Relaxed structures: P-3m1 Rb2PtC2(10-10) on P-3m1 Ag2BaS2(0001)

3 cells of Rb2PtC2(10-10) on 5 of Ag2BaS2(0001), with [1-213] along [1-100]; the film is strained by +1.7% and −3.2% in the plane and +1.3% along its normal. The learned potential PET-MAD placed the film on the substrate, for up to three pairs of terminations. DFT then relaxed up to 6 Å on each side of the interface, with the rest of the substrate held and the rest of the film rigid, and the same atoms of each slab alone.

The interface (40 Ag, 20 Ba, 30 C, 15 Pt, 30 Rb and 40 S atoms), relaxed in r2SCAN+rVV10:
175
Lattice="0 7.5389 0 -10.8815 -3.7695 0 0 0 64" pbc="T T F"
Ag -8.704 -2.514 6.909
Ag -10.88 1.256 6.909
Ag -6.527 1.256 6.909
Ag -2.175 1.256 6.909
Ag -4.351 5.025 6.909
S -10.88 -1.257 7.381
S -6.527 -1.257 7.381
S -8.704 2.513 7.381
S -4.351 2.513 7.381
S -2.175 6.282 7.381
Ba -10.879 -3.769 9.31
Ba -8.703 0 9.31
Ba -4.35 0 9.31
Ba -6.527 3.77 9.31
Ba -2.174 3.77 9.31
S -8.703 -2.514 11.153
S -10.879 1.255 11.153
S -6.526 1.255 11.153
S -2.174 1.255 11.153
S -4.35 5.025 11.153
Ag -6.529 -1.256 12.037
Ag -8.705 2.513 12.037
Ag -4.353 2.513 12.037
Ag 0 2.513 12.037
Ag -2.176 6.282 12.037
Ag -8.705 -2.513 13.817
Ag -6.529 1.257 13.817
Ag -2.176 1.256 13.817
Ag -4.353 5.026 13.817
Ag 0 5.026 13.817
S -6.529 -1.256 14.685
S -8.705 2.513 14.685
S -4.353 2.513 14.685
S 0 2.513 14.685
S -2.176 6.282 14.685
Ba -8.705 0 16.529
Ba -4.353 0 16.529
Ba 0 0 16.529
Ba -6.529 3.769 16.529
Ba -2.176 3.769 16.529
S -8.705 -2.513 18.372
S -6.529 1.257 18.372
S -2.176 1.256 18.372
S -4.353 5.026 18.372
S 0 5.026 18.372
Ag -6.529 -1.256 19.24
Ag -8.705 2.513 19.24
Ag -4.353 2.513 19.24
Ag 0 2.513 19.24
Ag -2.176 6.282 19.24
Ag -8.705 -2.513 21.02
Ag -6.529 1.257 21.02
Ag -2.176 1.256 21.02
Ag -4.353 5.026 21.02
Ag 0 5.026 21.02
S -6.529 -1.256 21.888
S -8.705 2.513 21.888
S -4.353 2.513 21.888
S 0 2.513 21.888
S -2.176 6.282 21.888
Ba -8.705 0 23.732
Ba -4.353 0 23.732
Ba 0 0 23.732
Ba -6.529 3.769 23.732
Ba -2.176 3.769 23.732
S -8.705 -2.513 25.575
S -6.529 1.257 25.575
S -2.176 1.256 25.575
S -4.353 5.026 25.575
S 0 5.026 25.575
Ag -6.529 -1.256 26.443
Ag -8.705 2.513 26.443
Ag -4.353 2.513 26.443
Ag 0 2.513 26.443
Ag -2.176 6.282 26.443
Ag -8.705 -2.513 28.223
Ag -6.529 1.257 28.223
Ag -2.176 1.256 28.223
Ag -4.353 5.026 28.223
Ag 0 5.026 28.223
S -6.516 -1.291 29.117
S -10.851 -1.234 29.079
S -8.663 2.534 29.096
S -4.394 2.501 29.108
S -2.189 6.29 29.076
Ba -10.872 3.766 30.835
Ba -8.631 0.059 30.916
Ba -2.206 3.749 30.871
Ba -4.375 -0.005 30.989
Ba -6.515 3.777 31.122
S -10.855 1.313 32.738
S -4.224 4.979 32.846
S -8.848 -2.562 32.913
S -6.468 1.191 32.934
S -2.181 1.291 32.89
Ag -10.842 -1.123 33.144
Ag -2.124 6.296 33.263
Ag -4.42 2.65 33.912
Ag -7.872 -0.582 34.194
Ag -10.868 -3.631 34.436
Rb -4.706 -0.454 35.322
Rb -7.828 2.976 35.254
Rb -1.452 3.792 35.566
Pt -4.283 2.85 36.837
Pt -7.826 -0.847 36.908
C -9.198 0.584 36.898
C -1.966 0.571 36.868
C -2.887 1.443 36.869
C -10.052 1.523 36.921
C -5.618 4.311 36.904
C -6.48 5.24 36.95
Pt -0.551 6.719 36.879
Rb -10.594 -1.774 38.411
Rb -7.048 2.052 38.526
Rb -3.478 5.864 38.487
Rb -6.876 -1.948 40.022
Rb -10.478 1.799 40.011
Rb -3.223 1.824 39.976
Pt -9.752 -2.787 41.566
C -4.706 -0.414 41.574
Pt -6.124 0.983 41.566
C -7.537 2.378 41.565
C -0.283 2.377 41.565
C -8.334 3.355 41.574
C -1.079 3.355 41.574
Pt -2.497 4.752 41.566
C -3.91 6.147 41.565
Rb -8.947 0.127 43.154
Rb -1.692 0.127 43.154
Rb -5.319 3.897 43.154
Rb -5.108 -0.05 44.678
Rb -8.736 3.72 44.678
Rb -1.481 3.72 44.678
Pt -7.938 -0.902 46.262
C -9.351 0.493 46.261
C -2.097 0.493 46.261
C -10.147 1.47 46.27
C -2.893 1.47 46.27
Pt -4.311 2.868 46.262
C -5.724 4.262 46.261
C -6.52 5.24 46.27
Pt -0.683 6.637 46.262
Rb -10.76 -1.758 47.85
Rb -7.133 2.012 47.85
Rb -3.506 5.781 47.85
Rb -6.922 -1.935 49.374
Rb -10.549 1.835 49.374
Rb -3.295 1.835 49.374
Pt -9.752 -2.787 50.958
C -4.706 -0.414 50.966
Pt -6.124 0.983 50.958
C -7.537 2.378 50.957
C -0.283 2.377 50.957
C -8.334 3.355 50.966
C -1.079 3.355 50.966
Pt -2.497 4.752 50.958
C -3.91 6.147 50.957
Rb -8.994 0.13 52.533
Rb -1.739 0.13 52.533
Rb -5.366 3.899 52.533
Rb -5.207 -0.065 54.004
Rb -8.834 3.704 54.004
Rb -1.58 3.704 54.004
Pt -7.929 -1.039 55.625
C -9.301 0.39 55.584
C -2.046 0.39 55.584
C -10.177 1.306 55.612
C -2.922 1.306 55.612
Pt -4.302 2.731 55.625
C -5.674 4.159 55.584
C -6.549 5.075 55.612
Pt -0.675 6.5 55.625
Rb -7.403 2.18 57.078
Rb -0.148 2.18 57.078
Rb -3.776 5.949 57.078

The strained slab of P-3m1 Rb2PtC2(10-10) alone (30 C, 15 Pt and 30 Rb atoms), relaxed in r2SCAN+rVV10:
75
Lattice="0 7.5389 0 -10.8815 -3.7695 0 0 0 35.84" pbc="T T F"
Rb -4.896 -0.175 7.099
Rb -8.524 3.595 7.099
Rb -1.269 3.594 7.1
Pt -7.95 -0.782 8.539
C -9.325 0.644 8.529
C -2.071 0.644 8.528
Pt -4.323 2.987 8.539
C -5.698 4.414 8.529
Pt -0.696 6.757 8.54
C -6.575 -2.207 8.562
C -10.203 1.563 8.561
C -2.948 1.563 8.562
Rb -10.701 -1.719 10.169
Rb -7.075 2.051 10.169
Rb -3.448 5.822 10.168
Rb -6.902 -1.928 11.646
Rb -10.53 1.843 11.646
Rb -3.275 1.842 11.646
Pt -9.776 -2.775 13.224
C -4.731 -0.403 13.232
Pt -6.149 0.994 13.224
C -7.562 2.389 13.223
C -0.308 2.389 13.223
C -8.358 3.367 13.232
C -1.104 3.367 13.232
Pt -2.522 4.764 13.224
C -3.935 6.159 13.223
Rb -8.971 0.138 14.812
Rb -1.717 0.138 14.812
Rb -5.344 3.908 14.812
Rb -5.133 -0.038 16.336
Rb -8.76 3.731 16.336
Rb -1.506 3.731 16.336
Pt -7.963 -0.891 17.92
C -9.376 0.504 17.919
C -2.122 0.504 17.919
C -10.172 1.482 17.928
C -2.918 1.482 17.928
Pt -4.335 2.879 17.92
C -5.749 4.274 17.919
C -6.545 5.251 17.928
Pt -0.708 6.649 17.92
Rb -10.785 -1.746 19.508
Rb -7.158 2.023 19.508
Rb -3.53 5.793 19.508
Rb -6.947 -1.923 21.032
Rb -10.574 1.846 21.032
Rb -3.32 1.846 21.032
Pt -9.776 -2.775 22.616
C -4.731 -0.403 22.624
Pt -6.149 0.994 22.616
C -7.562 2.389 22.615
C -0.308 2.389 22.615
C -8.358 3.367 22.624
C -1.104 3.367 22.624
Pt -2.522 4.764 22.616
C -3.935 6.159 22.615
Rb -9.018 0.141 24.191
Rb -1.764 0.141 24.191
Rb -5.391 3.911 24.191
Rb -5.231 -0.054 25.662
Rb -8.859 3.716 25.662
Rb -1.604 3.716 25.662
C -9.325 0.401 27.242
C -2.071 0.401 27.242
C -5.698 4.171 27.242
Pt -7.954 -1.027 27.283
C -10.201 1.317 27.27
C -2.947 1.318 27.27
Pt -4.327 2.742 27.283
C -6.574 5.087 27.27
Pt -0.7 6.512 27.283
Rb -7.428 2.191 28.736
Rb -0.173 2.191 28.736
Rb -3.8 5.961 28.736
